Relaxed surfaces of La6Nd4Ir23 (C2/m)

Miller indices refer to the conventional cell with roughly a = 48.9 Å, b = 5.5 Å, c = 9.4 Å, beta = 101.1°. A slab's termination, or an adsorbate's site, needn't be the most stable one. Unless it was free, the lattice is the bulk crystal's, which may come from another functional.

A (001) slab with O added as an adsorbate (92 Ir, 24 La, 16 Nd and 1 O atoms), relaxed in RPBE with the first 66 atoms held:
133
Lattice="11.0315 0 0 2.7579 24.7384 0 0 0 25.1059" pbc="T T F"
Ir 5.516 8.84 6.962
Ir 11.032 8.84 6.962
Nd 2.758 4.458 7.197
Nd 8.274 4.458 7.197
La 5.516 13.473 7.388
La 11.031 13.473 7.388
Ir 1.345 1.805 7.55
Ir 4.17 1.806 7.55
Ir 6.861 1.805 7.55
Ir 9.686 1.806 7.55
La 2.758 23.451 7.6
La 8.274 23.451 7.6
Ir 5.516 6.438 7.772
Ir 11.031 6.438 7.772
Nd 2.758 8.027 7.894
Nd 8.274 8.027 7.894
Ir 2.758 15.473 7.905
Ir 8.274 15.473 7.905
La 5.516 17.249 7.94
La 11.032 17.249 7.94
Ir 1.379 10.835 7.981
Ir 4.137 10.834 7.981
Ir 6.895 10.835 7.981
Ir 9.652 10.834 7.981
Ir 4.056 19.922 8.185
Ir 6.975 19.922 8.185
Ir 9.572 19.922 8.185
Ir 12.491 19.922 8.185
Ir 5.516 24.475 8.187
Ir 11.032 24.475 8.187
Ir 5.516 3.851 8.619
Ir 11.032 3.851 8.619
Ir 2.758 12.984 8.825
Ir 8.274 12.984 8.825
Ir 5.516 21.934 9.052
Ir 11.031 21.934 9.052
Ir 5.516 1.351 9.817
Ir 11.032 1.351 9.817
Ir 1.452 5.751 9.875
Ir 4.065 5.751 9.876
Ir 6.967 5.751 9.875
Ir 9.58 5.751 9.876
Nd 5.516 8.648 9.868
Nd 11.032 8.648 9.868
La 2.758 17.806 9.967
La 8.274 17.806 9.967
Nd 2.758 2.554 10.116
Nd 8.274 2.554 10.116
Ir 4.175 14.891 10.102
Ir 6.856 14.89 10.102
Ir 9.691 14.891 10.102
Ir 12.372 14.89 10.102
Ir 2.758 10.284 10.187
Ir 8.274 10.284 10.187
Ir 4.142 23.846 10.326
Ir 6.889 23.846 10.326
Ir 9.658 23.846 10.326
Ir 12.405 23.846 10.326
Ir 5.516 19.428 10.407
Ir 11.031 19.428 10.407
La 5.516 11.957 10.478
La 11.031 11.957 10.478
La 2.758 21.094 10.653
La 8.274 21.094 10.653
Ir 2.758 7.804 11.186
Ir 8.274 7.804 11.186
Ir 5.516 16.934 11.415
Ir 11.033 16.932 11.42
La 11.021 3.645 11.943
La 5.513 3.654 11.945
La 8.274 12.772 12.123
Ir 2.749 5.292 12.204
Ir 8.26 5.319 12.2
La 2.758 12.758 12.182
Ir 1.382 0.885 12.276
Ir 4.142 0.887 12.275
Ir 6.896 0.891 12.278
Ir 9.646 0.889 12.28
Ir 5.517 14.459 12.413
Ir 11.028 14.458 12.414
Ir 1.451 9.848 12.531
Ir 4.1 9.869 12.485
Ir 9.611 9.86 12.498
Nd 5.517 22.18 12.489
Nd 11.033 22.179 12.485
Ir 7.005 9.777 12.633
La 11.073 6.935 12.652
La 5.432 6.963 12.689
Nd 2.758 16.082 12.74
Nd 8.273 16.086 12.74
Ir 4.21 18.98 12.729
Ir 6.82 18.978 12.73
Ir 9.725 18.981 12.729
Ir 12.338 18.98 12.729
Ir 2.759 23.384 12.791
Ir 8.275 23.382 12.792
Ir 8.264 2.798 13.548
Ir 2.761 2.766 13.556
Ir 5.538 11.785 13.75
Ir 11.054 11.755 13.775
Ir 2.759 20.88 13.985
Ir 8.275 20.878 13.988
Ir 2.761 0.242 14.414
Ir 8.274 0.259 14.417
Ir 1.27 4.732 14.416
Ir 4.202 4.793 14.423
Ir 6.794 4.807 14.409
Ir 9.718 4.797 14.419
La 8.268 7.495 14.632
Ir 4.126 13.904 14.605
Ir 6.901 13.905 14.612
Ir 9.643 13.891 14.62
Ir 12.397 13.925 14.617
Ir 10.979 9.25 14.684
Ir 5.395 9.363 14.722
Nd 5.511 16.689 14.728
Nd 11.035 16.693 14.72
Ir 2.762 18.295 14.83
Ir 8.267 18.294 14.832
La 5.519 1.275 15.008
La 11.031 1.279 15.002
La 2.651 7.414 15.004
Ir 4.104 22.919 15.058
Ir 6.931 22.918 15.059
Ir 9.623 22.924 15.052
Ir 12.444 22.927 15.053
La 8.311 11.254 15.222
La 2.803 11.122 15.349
Nd 5.517 20.265 15.406
Nd 11.035 20.271 15.403
Ir 2.75 15.901 15.663
Ir 8.276 15.897 15.65
O 3.774 9.096 16.027

A (001) slab with O added as an adsorbate (92 Ir, 24 La, 16 Nd and 1 O atoms), relaxed in RPBE with the first 66 atoms held:
133
Lattice="11.0315 0 0 2.7579 24.7384 0 0 0 25.1059" pbc="T T F"
Ir 5.516 8.84 6.962
Ir 11.032 8.84 6.962
Nd 2.758 4.458 7.197
Nd 8.274 4.458 7.197
La 5.516 13.473 7.388
La 11.031 13.473 7.388
Ir 1.345 1.805 7.55
Ir 4.17 1.806 7.55
Ir 6.861 1.805 7.55
Ir 9.686 1.806 7.55
La 2.758 23.451 7.6
La 8.274 23.451 7.6
Ir 5.516 6.438 7.772
Ir 11.031 6.438 7.772
Nd 2.758 8.027 7.894
Nd 8.274 8.027 7.894
Ir 2.758 15.473 7.905
Ir 8.274 15.473 7.905
La 5.516 17.249 7.94
La 11.032 17.249 7.94
Ir 1.379 10.835 7.981
Ir 4.137 10.834 7.981
Ir 6.895 10.835 7.981
Ir 9.652 10.834 7.981
Ir 4.056 19.922 8.185
Ir 6.975 19.922 8.185
Ir 9.572 19.922 8.185
Ir 12.491 19.922 8.185
Ir 5.516 24.475 8.187
Ir 11.032 24.475 8.187
Ir 5.516 3.851 8.619
Ir 11.032 3.851 8.619
Ir 2.758 12.984 8.825
Ir 8.274 12.984 8.825
Ir 5.516 21.934 9.052
Ir 11.031 21.934 9.052
Ir 5.516 1.351 9.817
Ir 11.032 1.351 9.817
Ir 1.452 5.751 9.875
Ir 4.065 5.751 9.876
Ir 6.967 5.751 9.875
Ir 9.58 5.751 9.876
Nd 5.516 8.648 9.868
Nd 11.032 8.648 9.868
La 2.758 17.806 9.967
La 8.274 17.806 9.967
Nd 2.758 2.554 10.116
Nd 8.274 2.554 10.116
Ir 4.175 14.891 10.102
Ir 6.856 14.89 10.102
Ir 9.691 14.891 10.102
Ir 12.372 14.89 10.102
Ir 2.758 10.284 10.187
Ir 8.274 10.284 10.187
Ir 4.142 23.846 10.326
Ir 6.889 23.846 10.326
Ir 9.658 23.846 10.326
Ir 12.405 23.846 10.326
Ir 5.516 19.428 10.407
Ir 11.031 19.428 10.407
La 5.516 11.957 10.478
La 11.031 11.957 10.478
La 2.758 21.094 10.653
La 8.274 21.094 10.653
Ir 2.758 7.804 11.186
Ir 8.274 7.804 11.186
Ir 5.515 16.934 11.418
Ir 11.032 16.933 11.418
La 5.519 3.651 11.942
La 11.028 3.651 11.943
La 8.274 12.779 12.128
Ir 2.757 5.286 12.201
Ir 8.273 5.318 12.198
La 2.758 12.742 12.21
Ir 1.377 0.886 12.275
Ir 4.14 0.886 12.276
Ir 6.897 0.891 12.279
Ir 9.651 0.891 12.279
Ir 5.521 14.458 12.411
Ir 11.026 14.458 12.412
Ir 6.965 9.837 12.513
Ir 9.586 9.843 12.508
Ir 1.432 9.857 12.534
Ir 4.085 9.855 12.533
Nd 5.516 22.181 12.49
Nd 11.031 22.18 12.487
La 5.448 6.945 12.677
La 11.096 6.945 12.677
Nd 2.758 16.082 12.737
Nd 8.273 16.091 12.74
Ir 4.208 18.983 12.725
Ir 6.821 18.984 12.729
Ir 9.725 18.983 12.728
Ir 12.339 18.983 12.726
Ir 2.758 23.383 12.791
Ir 8.273 23.383 12.792
Ir 8.273 2.795 13.547
Ir 2.758 2.757 13.558
Ir 5.514 11.774 13.766
Ir 11.031 11.774 13.766
Ir 2.758 20.881 13.987
Ir 8.273 20.882 13.987
Ir 2.759 0.239 14.412
Ir 8.274 0.258 14.416
Ir 1.296 4.752 14.416
Ir 4.219 4.753 14.416
Ir 6.808 4.798 14.41
Ir 9.738 4.798 14.411
Ir 4.153 13.946 14.616
Ir 6.899 13.911 14.625
Ir 9.647 13.911 14.626
Ir 12.391 13.947 14.618
La 8.272 7.492 14.68
Ir 5.659 9.278 14.668
Ir 10.883 9.276 14.666
Nd 5.512 16.707 14.718
Nd 11.035 16.708 14.719
Ir 2.758 18.304 14.835
Ir 8.274 18.302 14.835
La 5.518 1.289 15.004
La 11.03 1.29 15.004
La 2.755 7.533 15.053
Ir 4.1 22.921 15.061
Ir 6.931 22.919 15.062
Ir 9.621 22.927 15.054
Ir 12.443 22.928 15.053
La 8.272 11.277 15.245
La 2.758 11.164 15.445
Nd 5.513 20.273 15.411
Nd 11.032 20.277 15.408
Ir 8.272 15.907 15.649
Ir 2.757 15.912 15.665
O 2.777 9.226 16.395

A (001) slab (92 Ir, 24 La and 16 Nd atoms), relaxed in RPBE with the first 66 atoms held:
132
Lattice="11.0315 0 0 2.7579 24.7384 0 0 0 25.1059" pbc="T T F"
Ir 5.516 8.84 6.962
Ir 11.032 8.84 6.962
Nd 2.758 4.458 7.197
Nd 8.274 4.458 7.197
La 5.516 13.473 7.388
La 11.031 13.473 7.388
Ir 1.345 1.805 7.55
Ir 4.17 1.806 7.55
Ir 6.861 1.805 7.55
Ir 9.686 1.806 7.55
La 2.758 23.451 7.6
La 8.274 23.451 7.6
Ir 5.516 6.438 7.772
Ir 11.031 6.438 7.772
Nd 2.758 8.027 7.894
Nd 8.274 8.027 7.894
Ir 2.758 15.473 7.905
Ir 8.274 15.473 7.905
La 5.516 17.249 7.94
La 11.032 17.249 7.94
Ir 1.379 10.835 7.981
Ir 4.137 10.834 7.981
Ir 6.895 10.835 7.981
Ir 9.652 10.834 7.981
Ir 4.056 19.922 8.185
Ir 6.975 19.922 8.185
Ir 9.572 19.922 8.185
Ir 12.491 19.922 8.185
Ir 5.516 24.475 8.187
Ir 11.032 24.475 8.187
Ir 5.516 3.851 8.619
Ir 11.032 3.851 8.619
Ir 2.758 12.984 8.825
Ir 8.274 12.984 8.825
Ir 5.516 21.934 9.052
Ir 11.031 21.934 9.052
Ir 5.516 1.351 9.817
Ir 11.032 1.351 9.817
Ir 1.452 5.751 9.875
Ir 4.065 5.751 9.876
Ir 6.967 5.751 9.875
Ir 9.58 5.751 9.876
Nd 5.516 8.648 9.868
Nd 11.032 8.648 9.868
La 2.758 17.806 9.967
La 8.274 17.806 9.967
Nd 2.758 2.554 10.116
Nd 8.274 2.554 10.116
Ir 4.175 14.891 10.102
Ir 6.856 14.89 10.102
Ir 9.691 14.891 10.102
Ir 12.372 14.89 10.102
Ir 2.758 10.284 10.187
Ir 8.274 10.284 10.187
Ir 4.142 23.846 10.326
Ir 6.889 23.846 10.326
Ir 9.658 23.846 10.326
Ir 12.405 23.846 10.326
Ir 5.516 19.428 10.407
Ir 11.031 19.428 10.407
La 5.516 11.957 10.478
La 11.031 11.957 10.478
La 2.758 21.094 10.653
La 8.274 21.094 10.653
Ir 2.758 7.804 11.186
Ir 8.274 7.804 11.186
Ir 5.516 16.932 11.424
Ir 11.032 16.931 11.424
La 5.516 3.646 11.953
La 11.032 3.647 11.953
La 2.758 12.779 12.129
La 8.274 12.78 12.128
Ir 2.758 5.308 12.199
Ir 8.273 5.309 12.2
Ir 1.384 0.893 12.28
Ir 4.13 0.893 12.279
Ir 6.9 0.893 12.28
Ir 9.646 0.893 12.278
Ir 5.516 14.452 12.419
Ir 11.032 14.45 12.419
Ir 1.42 9.846 12.507
Ir 4.096 9.847 12.506
Ir 6.936 9.847 12.506
Ir 9.612 9.847 12.506
Nd 5.516 22.182 12.487
Nd 11.031 22.182 12.487
La 5.515 6.935 12.637
La 11.032 6.935 12.637
Nd 2.758 16.089 12.739
Nd 8.274 16.088 12.74
Ir 4.211 18.985 12.732
Ir 6.823 18.984 12.732
Ir 9.726 18.984 12.732
Ir 12.337 18.984 12.732
Ir 2.757 23.387 12.787
Ir 8.273 23.387 12.787
Ir 2.758 2.81 13.553
Ir 8.276 2.809 13.554
Ir 5.516 11.753 13.781
Ir 11.033 11.753 13.781
Ir 2.76 20.889 13.978
Ir 8.276 20.889 13.978
Ir 2.758 0.262 14.414
Ir 8.274 0.262 14.414
Ir 1.298 4.822 14.426
Ir 4.218 4.823 14.426
Ir 6.814 4.821 14.426
Ir 9.735 4.823 14.425
Ir 4.135 13.901 14.624
Ir 6.896 13.901 14.624
Ir 9.651 13.899 14.625
Ir 12.412 13.9 14.624
La 2.759 7.48 14.675
La 8.274 7.481 14.671
Ir 5.514 9.264 14.699
Ir 11.032 9.263 14.699
Nd 5.516 16.707 14.718
Nd 11.032 16.706 14.718
Ir 2.758 18.301 14.835
Ir 8.274 18.301 14.835
La 5.516 1.284 15.004
La 11.032 1.286 15.005
Ir 4.104 22.933 15.054
Ir 6.928 22.932 15.054
Ir 9.62 22.933 15.054
Ir 12.444 22.932 15.054
La 2.763 11.267 15.225
La 8.273 11.269 15.225
Nd 5.519 20.281 15.408
Nd 11.034 20.28 15.407
Ir 2.757 15.898 15.644
Ir 8.274 15.898 15.644
